Relaxed structures from a DFT study of the reaction O-SiPh(OMe)2* + H2O → O-SiPh(OH)(OMe)* + MeOH (co-reactant's ligand exchange; following O-H* + SiPh(OMe)3 → O-SiPh(OMe)2* + MeOH; the grafted Si is bonded to one O of the surface) on α-cristobalite SiO2(101) with 4.9 single silanols per nm²

They can include metastable forms and reference structures, such as a clean host or a free molecule. Learned potentials proposed many of the starting structures, and made any amorphous part.

A slab (C7H24O66Si33), relaxed in r2SCAN+rVV10 with the first 40 atoms held:
130
Lattice="12.8567 0 0 -2.0524 12.6918 0 0 0 27.5" pbc="T T F"
H 7.08 2.814 6
H 3.353 5.987 6
H -0.375 9.16 6
H 8.755 12.333 6
H 1.73 0.184 6.474
H 10.859 3.357 6.474
H 7.132 6.53 6.474
H 3.405 9.703 6.474
O 5.86 1.102 7.332
O 2.133 4.275 7.332
O 11.262 7.448 7.332
O 7.535 10.621 7.332
Si 6.589 2.542 7.355
Si 2.862 5.715 7.355
Si -0.866 8.888 7.355
Si 8.264 12.061 7.355
Si 2.254 0.294 7.843
O 9.266 0.518 7.774
Si 11.383 3.467 7.843
O 5.539 3.691 7.774
Si 7.656 6.64 7.843
O 1.812 6.864 7.774
Si 3.929 9.813 7.843
O 10.942 10.037 7.774
O 0 2.816 7.898
O 9.129 5.989 7.898
O 5.402 9.162 7.898
O 1.675 12.335 7.898
Si 5.232 0.017 8.345
O 2.383 1.84 8.29
Si 1.505 3.19 8.345
O 11.512 5.013 8.29
Si 10.634 6.363 8.345
O 7.785 8.186 8.29
Si 6.907 9.536 8.345
O 4.058 11.358 8.29
O 7.806 2.577 8.414
O 4.078 5.75 8.414
O 0.351 8.923 8.414
O 9.48 12.096 8.414
Si 9.111 1.723 8.846
Si 1.646 8.063 8.848
Si 10.773 11.237 8.848
O 10.409 2.681 8.861
Si 5.378 4.892 8.857
O 6.679 5.849 8.863
O 2.953 9.014 8.869
O -0.773 12.184 8.867
O 5.275 0.633 9.841
O 1.55 3.824 9.826
O 10.69 7.014 9.816
O 6.899 10.146 9.842
O 8.96 1.149 10.343
O 1.407 7.477 10.336
O 10.505 10.669 10.335
O 5.196 4.331 10.364
O 0.184 2.073 11.222
O 9.217 5.327 11.175
Si 10.017 6.731 11.247
O 1.818 11.603 11.205
Si 4.647 0.337 11.298
Si 0.918 3.516 11.274
Si 6.293 9.92 11.32
O 5.508 8.498 11.35
O -0.139 4.683 11.635
O 8.998 7.927 11.596
O 3.607 1.517 11.673
O 5.304 11.129 11.708
Si 11.065 10.804 11.844
Si 9.462 1.383 11.864
Si 5.686 4.5 11.901
Si 1.911 7.622 11.862
O -0.318 10.149 11.896
O 3.389 7.003 12.016
O 10.926 0.751 12.116
O 7.174 3.915 12.11
O 9.592 2.953 12.229
Si 8.719 4.303 12.335
O 5.766 6.059 12.334
O 2.038 9.177 12.301
Si 1.193 10.557 12.266
O -1.635 12.349 12.293
O 5.782 0.335 12.446
Si 12.483 1.065 12.371
O 2.084 3.54 12.393
O 11.172 6.702 12.38
Si 4.898 7.418 12.392
O 7.495 9.926 12.401
O 8.393 0.658 12.809
Si 3.393 2.671 12.791
O 4.672 3.661 12.842
Si -0.38 5.826 12.757
O 0.898 6.818 12.833
Si 8.786 9.031 12.761
O 10.077 10.007 12.846
Si 5.126 12.288 12.843
O 1.283 11.257 13.717
O -0.137 1.766 13.827
O 8.941 5.023 13.786
O 4.87 8.057 13.9
H 9.843 4.973 14.133
H 0.775 1.742 14.154
O 3.014 2.03 14.235
O -0.736 5.113 14.18
H 8.7 7.352 14.229
O 8.461 8.286 14.169
H -0.42 4.209 14.297
H 5.719 8.306 14.282
O 5.133 11.733 14.344
H 3.5 1.283 14.611
H 4.433 11.137 14.673
H 3.419 9.273 14.781
O 3.21 10.102 15.238
Si 1.721 10.795 15.213
H -1.2 10.895 15.336
C -0.896 9.949 15.774
C 0.466 9.638 15.898
O 1.865 12.243 15.952
H 9.938 9.301 16.072
C 10.985 9.054 16.188
C 0.82 8.401 16.449
H 1.866 8.135 16.551
C 11.357 7.825 16.723
C -0.155 7.498 16.853
H 10.596 7.119 17.034
H 0.133 6.536 17.261
H 3.415 12.201 17.332
C 2.339 12.381 17.292
H 4.185 0.707 17.616
H 1.827 11.684 17.961

A slab (C7H24O66Si33), relaxed in r2SCAN+rVV10 with the first 40 atoms held:
130
Lattice="12.8567 0 0 -2.0524 12.6918 0 0 0 27.5" pbc="T T F"
H 7.08 2.814 6
H 3.353 5.987 6
H -0.375 9.16 6
H 8.755 12.333 6
H 1.73 0.184 6.474
H 10.859 3.357 6.474
H 7.132 6.53 6.474
H 3.405 9.703 6.474
O 5.86 1.102 7.332
O 2.133 4.275 7.332
O 11.262 7.448 7.332
O 7.535 10.621 7.332
Si 6.589 2.542 7.355
Si 2.862 5.715 7.355
Si -0.866 8.888 7.355
Si 8.264 12.061 7.355
Si 2.254 0.294 7.843
O 9.266 0.518 7.774
Si 11.383 3.467 7.843
O 5.539 3.691 7.774
Si 7.656 6.64 7.843
O 1.812 6.864 7.774
Si 3.929 9.813 7.843
O 10.942 10.037 7.774
O 0 2.816 7.898
O 9.129 5.989 7.898
O 5.402 9.162 7.898
O 1.675 12.335 7.898
Si 5.232 0.017 8.345
O 2.383 1.84 8.29
Si 1.505 3.19 8.345
O 11.512 5.013 8.29
Si 10.634 6.363 8.345
O 7.785 8.186 8.29
Si 6.907 9.536 8.345
O 4.058 11.358 8.29
O 7.806 2.577 8.414
O 4.078 5.75 8.414
O 0.351 8.923 8.414
O 9.48 12.096 8.414
Si 9.111 1.722 8.847
Si 1.646 8.064 8.849
Si 10.772 11.238 8.845
O 10.409 2.681 8.861
Si 5.378 4.892 8.858
O 6.679 5.848 8.863
O 2.953 9.015 8.868
O -0.773 12.182 8.868
O 5.273 0.623 9.846
O 1.55 3.827 9.825
O 10.688 7.017 9.815
O 6.908 10.143 9.843
O 8.965 1.149 10.344
O 1.412 7.482 10.339
O 10.488 10.663 10.325
O 5.196 4.331 10.364
O 0.202 2.067 11.221
O 9.231 5.32 11.172
Si 10.024 6.727 11.248
O 1.828 11.598 11.24
Si 4.657 0.333 11.311
Si 0.928 3.514 11.276
Si 6.308 9.914 11.324
O 5.519 8.494 11.35
O -0.135 4.673 11.644
O 9 7.914 11.611
O 3.62 1.516 11.684
O 5.322 11.126 11.71
O -0.319 10.128 11.847
Si 11.069 10.796 11.823
Si 9.477 1.38 11.863
Si 5.694 4.5 11.9
Si 1.921 7.62 11.864
O 3.4 7.004 12.013
O 10.942 0.748 12.108
O 7.183 3.911 12.098
O 9.602 2.949 12.231
Si 8.727 4.298 12.331
O 5.777 6.058 12.333
O 2.037 9.172 12.318
Si 1.177 10.541 12.271
O -1.619 12.338 12.274
Si 12.501 1.055 12.366
O 2.098 3.544 12.389
O 11.184 6.703 12.375
Si 4.909 7.418 12.396
O 7.506 9.913 12.41
O 5.799 0.329 12.452
O 8.412 0.653 12.813
Si 3.403 2.674 12.8
O 4.685 3.663 12.846
Si -0.372 5.824 12.758
O 0.91 6.81 12.833
Si 8.803 9.026 12.772
O 10.093 10.005 12.842
Si 5.145 12.284 12.844
O 1.17 11.214 13.736
O -0.116 1.741 13.826
O 8.941 5.021 13.781
O 4.878 8.056 13.901
H 9.839 4.966 14.138
H 0.797 1.725 14.15
O 3.024 2.042 14.243
O -0.739 5.136 14.189
H 8.703 7.351 14.24
O 8.52 8.298 14.197
H 5.722 8.328 14.279
O 5.154 11.724 14.345
H -0.385 4.255 14.352
H 3.513 1.297 14.635
H 4.446 11.133 14.665
H 3.294 9.314 14.888
H -1.178 10.599 14.958
Si 1.725 10.98 15.237
O 3.17 10.196 15.265
O 2.045 12.51 15.723
C -0.863 10.042 15.834
H 10.022 9.286 16.2
C 0.482 10.057 16.229
C 11.051 9.305 16.537
H 3.79 12.565 16.845
C 4.786 0.13 16.937
H 4.689 1.201 17.107
C 0.853 9.313 17.357
C 11.438 8.578 17.658
H 1.892 9.289 17.671
H 2.293 12.287 17.782
C -0.091 8.585 18.07
H 10.705 7.999 18.207
H 0.211 8.013 18.939

A slab (C7H24O66Si33), relaxed in r2SCAN+rVV10 with the first 40 atoms held:
130
Lattice="12.8567 0 0 -2.0524 12.6918 0 0 0 27.5" pbc="T T F"
H 7.08 2.814 6
H 3.353 5.987 6
H -0.375 9.16 6
H 8.755 12.333 6
H 1.73 0.184 6.474
H 10.859 3.357 6.474
H 7.132 6.53 6.474
H 3.405 9.703 6.474
O 5.86 1.102 7.332
O 2.133 4.275 7.332
O 11.262 7.448 7.332
O 7.535 10.621 7.332
Si 6.589 2.542 7.355
Si 2.862 5.715 7.355
Si -0.866 8.888 7.355
Si 8.264 12.061 7.355
Si 2.254 0.294 7.843
O 9.266 0.518 7.774
Si 11.383 3.467 7.843
O 5.539 3.691 7.774
Si 7.656 6.64 7.843
O 1.812 6.864 7.774
Si 3.929 9.813 7.843
O 10.942 10.037 7.774
O 0 2.816 7.898
O 9.129 5.989 7.898
O 5.402 9.162 7.898
O 1.675 12.335 7.898
Si 5.232 0.017 8.345
O 2.383 1.84 8.29
Si 1.505 3.19 8.345
O 11.512 5.013 8.29
Si 10.634 6.363 8.345
O 7.785 8.186 8.29
Si 6.907 9.536 8.345
O 4.058 11.358 8.29
O 7.806 2.577 8.414
O 4.078 5.75 8.414
O 0.351 8.923 8.414
O 9.48 12.096 8.414
Si 10.773 11.238 8.846
Si 9.109 1.72 8.851
O 10.408 2.678 8.863
Si 5.378 4.891 8.853
O 6.679 5.848 8.863
Si 1.65 8.064 8.852
O 2.952 9.021 8.865
O -0.773 12.185 8.868
O 5.253 0.644 9.835
O 1.538 3.826 9.825
O 10.68 7.011 9.819
O 6.907 10.176 9.83
O 5.197 4.306 10.348
O 1.466 7.481 10.349
O 10.504 10.658 10.328
O 8.948 1.147 10.351
O 0.16 2.107 11.249
O 9.247 5.31 11.2
Si 4.621 0.385 11.297
Si 0.906 3.545 11.277
Si 10.022 6.73 11.258
O 5.518 8.49 11.272
Si 6.292 9.911 11.297
O 1.787 11.656 11.255
O -0.137 4.729 11.629
O 8.991 7.916 11.615
O 3.606 1.58 11.677
O 5.275 11.094 11.712
Si 11.066 10.811 11.833
Si 9.457 1.356 11.876
Si 5.703 4.501 11.875
Si 1.956 7.665 11.881
O -0.322 10.147 11.903
O 10.924 0.731 12.114
O 7.183 3.893 12.089
O 3.432 7.061 12.112
O 9.58 2.92 12.259
Si 8.723 4.284 12.346
O 5.818 6.065 12.254
O 2.054 9.228 12.288
Si 1.178 10.583 12.301
O -1.627 12.36 12.259
O 5.795 0.382 12.41
Si 12.479 1.067 12.378
O 2.074 3.59 12.39
O 11.183 6.738 12.385
Si 4.976 7.435 12.383
O 7.486 9.925 12.388
O 8.399 0.598 12.826
Si 3.387 2.735 12.801
O 4.677 3.714 12.841
Si -0.359 5.871 12.755
O 0.916 6.866 12.834
Si 8.784 9.042 12.759
O 10.074 10.019 12.839
Si 5.095 12.273 12.809
O -0.151 1.73 13.847
O 8.923 4.997 13.801
O 1.187 11.244 13.764
O 5.144 8.078 13.867
H 0.746 1.674 14.206
O 3.027 2.115 14.247
H 9.816 4.936 14.168
O -0.71 5.183 14.189
H 6.047 8.205 14.185
O 8.457 8.33 14.186
H 8.721 7.407 14.282
O 4.954 11.736 14.332
H -0.309 4.329 14.38
H 4.451 10.936 14.556
H 3.648 1.507 14.696
H -1.013 10.423 14.923
H 1.827 8.553 14.971
H 5.505 0.114 15.21
Si 1.731 11.414 15.283
O 4.564 0.155 15.448
O 2.874 10.27 15.561
H 3.423 8.303 15.696
C 2.513 8.894 15.751
C -0.935 10.794 15.939
H 9.89 10.285 16.398
C 0.268 11.351 16.394
H 2.039 8.766 16.726
C 10.812 10.715 16.771
C 0.328 11.826 17.71
C 10.891 11.194 18.073
H 1.246 12.269 18.082
C -0.78 11.749 18.543
H 10.025 11.138 18.723
H -0.722 12.126 19.557

A slab (C7H24O66Si33), relaxed in r2SCAN+rVV10 with the first 40 atoms held:
130
Lattice="12.8567 0 0 -2.0524 12.6918 0 0 0 27.5" pbc="T T F"
H 7.08 2.814 6
H 3.353 5.987 6
H -0.375 9.16 6
H 8.755 12.333 6
H 1.73 0.184 6.474
H 10.859 3.357 6.474
H 7.132 6.53 6.474
H 3.405 9.703 6.474
O 5.86 1.102 7.332
O 2.133 4.275 7.332
O 11.262 7.448 7.332
O 7.535 10.621 7.332
Si 6.589 2.542 7.355
Si 2.862 5.715 7.355
Si -0.866 8.888 7.355
Si 8.264 12.061 7.355
Si 2.254 0.294 7.843
O 9.266 0.518 7.774
Si 11.383 3.467 7.843
O 5.539 3.691 7.774
Si 7.656 6.64 7.843
O 1.812 6.864 7.774
Si 3.929 9.813 7.843
O 10.942 10.037 7.774
O 0 2.816 7.898
O 9.129 5.989 7.898
O 5.402 9.162 7.898
O 1.675 12.335 7.898
Si 5.232 0.017 8.345
O 2.383 1.84 8.29
Si 1.505 3.19 8.345
O 11.512 5.013 8.29
Si 10.634 6.363 8.345
O 7.785 8.186 8.29
Si 6.907 9.536 8.345
O 4.058 11.358 8.29
O 7.806 2.577 8.414
O 4.078 5.75 8.414
O 0.351 8.923 8.414
O 9.48 12.096 8.414
Si 9.111 1.722 8.849
Si 1.647 8.062 8.847
Si 10.774 11.238 8.847
O 10.409 2.681 8.861
Si 5.378 4.893 8.854
O 6.679 5.849 8.863
O 2.951 9.018 8.867
O -0.773 12.186 8.867
O 5.252 0.615 9.849
O 1.537 3.84 9.819
O 10.687 7.021 9.813
O 6.9 10.156 9.84
O 8.966 1.152 10.349
O 1.428 7.449 10.324
O 10.519 10.664 10.333
O 5.199 4.326 10.359
O 0.193 2.096 11.236
O 9.218 5.343 11.178
Si 10.011 6.751 11.244
Si 4.643 0.382 11.327
Si 0.904 3.55 11.267
O 5.477 8.537 11.337
Si 6.285 9.945 11.318
O 1.778 11.671 11.335
O -0.165 4.706 11.629
O 8.991 7.947 11.589
O 3.631 1.599 11.672
O 5.309 11.166 11.703
Si 1.932 7.621 11.849
Si 11.073 10.815 11.843
Si 9.473 1.391 11.87
Si 5.706 4.528 11.886
O -0.318 10.145 11.929
O 3.406 6.998 12.04
O 10.939 0.764 12.123
O 7.182 3.917 12.101
O 9.602 2.964 12.224
O 2.067 9.185 12.23
Si 8.726 4.311 12.332
O 5.816 6.095 12.275
Si 1.194 10.542 12.33
O -1.619 12.363 12.273
O 5.801 0.395 12.45
Si 12.497 1.076 12.377
O 2.079 3.614 12.374
O 11.167 6.738 12.377
Si 4.919 7.433 12.379
O 7.48 9.926 12.408
Si -0.385 5.858 12.746
O 8.41 0.67 12.826
Si 3.393 2.76 12.775
O 0.899 6.837 12.815
Si 8.785 9.046 12.762
O 10.069 10.032 12.841
Si 5.128 12.315 12.849
O 4.675 3.741 12.853
O -0.112 1.754 13.84
O 8.937 5.03 13.785
O 4.943 8.039 13.9
O 1.272 11.073 13.854
H 0.81 1.765 14.142
H 9.831 4.969 14.148
O 2.982 2.131 14.22
O -0.746 5.174 14.181
H 8.69 7.352 14.214
O 8.505 8.299 14.177
H 5.808 8.259 14.267
O 5.101 11.751 14.344
H -0.36 4.312 14.367
H -0.834 8.952 14.352
H 3.539 1.476 14.651
H 4.426 11.121 14.665
H 3.635 9.148 14.821
O 3.319 9.966 15.242
Si 1.73 10.349 15.256
C -0.471 8.768 15.366
O 0.939 8.946 15.447
H -0.692 7.737 15.638
H -0.425 12.276 15.688
H -0.994 9.436 16.058
C 0.284 12.413 16.5
C 1.444 11.627 16.553
H 1.178 1.28 17.414
C 2.079 0.682 17.47
C 2.34 11.834 17.608
H 3.249 11.246 17.662
C 2.983 0.875 18.508
C 4.139 0.106 18.576
H 2.788 1.627 19.263
H 4.845 0.261 19.383
